Relaxed structures from a DFT study of CH3F adsorbed on bare RuAl(110)

They can include metastable forms and reference structures, such as a clean host or a free molecule. Learned potentials proposed many of the starting structures, and made any amorphous part.

A slab (Al32CFH3Ru32), relaxed in r2SCAN+rVV10 with the first 32 atoms held:
69
Lattice="11.9071 0 0 -5.9535 8.4196 0 0 0 23" pbc="T T F"
Al 1.488 0 5
Al 4.465 0 5
Al 7.442 0 5
Al 10.419 0 5
Ru 0 2.105 5
Ru 2.977 2.105 5
Ru 5.954 2.105 5
Ru 8.93 2.105 5
Al -1.488 4.21 5
Al 1.488 4.21 5
Al 4.465 4.21 5
Al 7.442 4.21 5
Ru -2.977 6.315 5
Ru 0 6.315 5
Ru 2.977 6.315 5
Ru 5.954 6.315 5
Ru 0 0 7.105
Ru 2.977 0 7.105
Ru 5.954 0 7.105
Ru 8.93 0 7.105
Al -1.488 2.105 7.105
Al 1.488 2.105 7.105
Al 4.465 2.105 7.105
Al 7.442 2.105 7.105
Ru -2.977 4.21 7.105
Ru 0 4.21 7.105
Ru 2.977 4.21 7.105
Ru 5.954 4.21 7.105
Al -4.465 6.315 7.105
Al -1.488 6.315 7.105
Al 1.488 6.315 7.105
Al 4.465 6.315 7.105
Al 4.462 0.002 9.188
Al 7.445 0.002 9.188
Ru 0 2.103 9.192
Ru 2.974 2.109 9.19
Ru 5.954 2.108 9.193
Ru 8.932 2.111 9.192
Al -1.482 4.21 9.188
Al 1.482 4.21 9.189
Al 4.479 4.21 9.205
Al 7.429 4.21 9.207
Ru -2.975 6.31 9.191
Ru 0 6.317 9.192
Ru 2.974 6.311 9.189
Ru 5.955 6.312 9.192
Al -4.462 8.418 9.188
Al 4.462 8.419 9.188
Ru 2.976 -0.001 11.292
Ru 5.954 0 11.281
Ru 8.928 0.001 11.289
Al -1.485 2.098 11.289
Al 1.486 2.102 11.288
Al 4.461 2.102 11.269
Al 7.444 2.106 11.278
Ru -2.96 4.208 11.276
Ru -0.001 4.209 11.297
Ru 2.964 4.209 11.276
Al -4.462 6.313 11.277
Al -1.486 6.318 11.287
Al 1.487 6.317 11.289
Al 4.46 6.321 11.265
Ru -5.951 8.418 11.281
Ru 5.949 4.213 11.354
F 5.929 4.159 13.799
H 3.925 4.021 14.094
C 4.792 4.49 14.564
H 4.691 5.575 14.56
H 4.958 4.107 15.568

A slab (Al32CFH3Ru32), relaxed in r2SCAN+rVV10 with the first 32 atoms held:
69
Lattice="11.9071 0 0 -5.9535 8.4196 0 0 0 23" pbc="T T F"
Al 1.488 0 5
Al 4.465 0 5
Al 7.442 0 5
Al 10.419 0 5
Ru 0 2.105 5
Ru 2.977 2.105 5
Ru 5.954 2.105 5
Ru 8.93 2.105 5
Al -1.488 4.21 5
Al 1.488 4.21 5
Al 4.465 4.21 5
Al 7.442 4.21 5
Ru -2.977 6.315 5
Ru 0 6.315 5
Ru 2.977 6.315 5
Ru 5.954 6.315 5
Ru 0 0 7.105
Ru 2.977 0 7.105
Ru 5.954 0 7.105
Ru 8.93 0 7.105
Al -1.488 2.105 7.105
Al 1.488 2.105 7.105
Al 4.465 2.105 7.105
Al 7.442 2.105 7.105
Ru -2.977 4.21 7.105
Ru 0 4.21 7.105
Ru 2.977 4.21 7.105
Ru 5.954 4.21 7.105
Al -4.465 6.315 7.105
Al -1.488 6.315 7.105
Al 1.488 6.315 7.105
Al 4.465 6.315 7.105
Al 1.492 0.002 9.188
Al 10.416 0.001 9.188
Ru 0.002 2.108 9.192
Ru 2.979 2.11 9.192
Ru 5.954 2.102 9.192
Ru 8.927 2.109 9.189
Al -1.475 4.209 9.205
Al 1.476 4.21 9.207
Al 4.472 4.21 9.188
Al 7.435 4.21 9.189
Ru -2.979 6.31 9.191
Ru 0 6.312 9.193
Ru 2.979 6.31 9.191
Ru 5.954 6.317 9.192
Al -1.492 8.418 9.188
Al 1.492 8.417 9.188
Ru -0.001 0.002 11.282
Ru 2.976 0.001 11.289
Ru 5.957 0 11.28
Ru 8.929 0 11.292
Al 1.491 2.105 11.279
Al 4.469 2.1 11.289
Al 7.441 2.104 11.287
Al 10.414 2.102 11.263
Ru 2.993 4.209 11.276
Ru 5.953 4.21 11.297
Ru 8.917 4.213 11.276
Al -4.468 6.319 11.289
Al -1.492 6.32 11.271
Al 1.492 6.313 11.276
Al 4.468 6.32 11.288
Ru -0.004 4.208 11.354
F -0.018 4.259 13.798
H -2.02 4.395 14.107
H -1.252 2.834 14.545
C -1.151 3.918 14.565
H -0.978 4.287 15.574

A slab (Al32CFH3Ru32), relaxed in rev-vdW-DF2 with the first 32 atoms held:
69
Lattice="11.9714 0 0 -5.9857 8.465 0 0 0 23.1242" pbc="T T F"
Al 1.496 0 5.027
Al 4.489 0 5.027
Al 7.482 0 5.027
Al 10.475 0 5.027
Ru 0 2.116 5.027
Ru 2.993 2.116 5.027
Ru 5.986 2.116 5.027
Ru 8.978 2.116 5.027
Al -1.496 4.233 5.027
Al 1.496 4.233 5.027
Al 4.489 4.233 5.027
Al 7.482 4.233 5.027
Ru -2.993 6.349 5.027
Ru 0 6.349 5.027
Ru 2.993 6.349 5.027
Ru 5.986 6.349 5.027
Ru 0 0 7.143
Ru 2.993 0 7.143
Ru 5.986 0 7.143
Ru 8.978 0 7.143
Al -1.496 2.116 7.143
Al 1.496 2.116 7.143
Al 4.489 2.116 7.143
Al 7.482 2.116 7.143
Ru -2.993 4.233 7.143
Ru 0 4.233 7.143
Ru 2.993 4.233 7.143
Ru 5.986 4.233 7.143
Al -4.489 6.349 7.143
Al -1.496 6.349 7.143
Al 1.496 6.349 7.143
Al 4.489 6.349 7.143
Al 1.494 0.002 9.231
Al 4.492 0.002 9.231
Al 7.479 -0.001 9.231
Ru -0.003 2.12 9.238
Ru 2.995 2.12 9.24
Ru 5.988 2.121 9.241
Ru 8.978 2.115 9.241
Al -1.501 4.233 9.23
Al 1.508 4.233 9.246
Al 4.479 4.234 9.247
Al 7.487 4.233 9.23
Ru -0.002 6.346 9.24
Ru 2.993 6.347 9.241
Ru 5.988 6.346 9.24
Ru -2.993 6.351 9.241
Al 4.492 8.464 9.231
Ru -0.001 0.001 11.333
Ru 2.993 0.003 11.326
Ru 5.985 0.001 11.332
Ru 8.98 0.001 11.324
Al 1.493 2.114 11.346
Ru -2.993 4.234 11.335
Ru -0.013 4.235 11.322
Ru 6.001 4.234 11.321
Al 4.493 2.116 11.361
Al 7.485 2.113 11.371
Al 10.474 2.115 11.37
Ru 2.992 4.232 11.384
Al -4.487 6.355 11.37
Al -1.499 6.354 11.372
Al 1.493 6.353 11.355
Al 4.492 6.35 11.359
F 3.02 4.308 13.935
H 1.004 4.349 14.264
H 1.857 2.823 14.719
C 1.907 3.92 14.721
H 2.07 4.31 15.732

A slab (Al32CFH3Ru32), relaxed in vdW-DF2 with the first 32 atoms held:
69
Lattice="12.2309 0 0 -6.1155 8.6486 0 0 0 23.6256" pbc="T T F"
Al 1.528 0 5.136
Al 4.586 0 5.136
Al 7.644 0 5.136
Al 10.702 0 5.136
Ru 0 2.162 5.136
Ru 3.058 2.162 5.136
Ru 6.116 2.162 5.136
Ru 9.173 2.162 5.136
Al -1.529 4.324 5.136
Al 1.529 4.324 5.136
Al 4.586 4.324 5.136
Al 7.644 4.324 5.136
Ru -3.058 6.487 5.136
Ru 0 6.487 5.136
Ru 3.058 6.487 5.136
Ru 6.116 6.487 5.136
Ru 0 0 7.298
Ru 3.058 0 7.298
Ru 6.116 0 7.298
Ru 9.173 0 7.298
Al -1.528 2.162 7.298
Al 1.529 2.162 7.298
Al 4.586 2.162 7.298
Al 7.644 2.162 7.298
Ru -3.058 4.324 7.298
Ru 0 4.324 7.298
Ru 3.058 4.324 7.298
Ru 6.116 4.324 7.298
Al -4.586 6.487 7.298
Al -1.528 6.487 7.298
Al 1.529 6.487 7.298
Al 4.586 6.487 7.298
Al 1.527 0.001 9.43
Al 4.589 0.001 9.431
Ru -0.002 2.165 9.435
Ru 3.059 2.165 9.437
Ru 6.117 2.166 9.437
Ru 9.173 2.161 9.438
Al -1.533 4.324 9.429
Al 1.54 4.324 9.444
Al 4.576 4.325 9.445
Al 7.648 4.324 9.43
Ru -3.058 6.488 9.438
Ru -0.002 6.483 9.437
Ru 3.058 6.484 9.439
Ru 6.117 6.483 9.437
Al 1.527 8.648 9.43
Al 4.589 8.647 9.43
Ru -0.001 0 11.583
Ru 3.057 0.001 11.577
Ru 6.116 -0.001 11.582
Ru 9.174 0.001 11.576
Al 1.525 2.158 11.589
Al 4.59 2.158 11.603
Al 7.646 2.159 11.613
Al 10.701 2.16 11.611
Ru -3.057 4.325 11.584
Ru -0.012 4.325 11.572
Ru 3.058 4.321 11.625
Ru 6.128 4.325 11.572
Al -4.585 6.49 11.612
Al -1.531 6.49 11.613
Al 1.526 6.489 11.599
Al 4.589 6.488 11.602
F 3.116 4.372 14.347
H 1.107 4.426 14.77
H 1.946 2.88 15.132
C 2.006 3.965 15.177
H 2.219 4.315 16.184
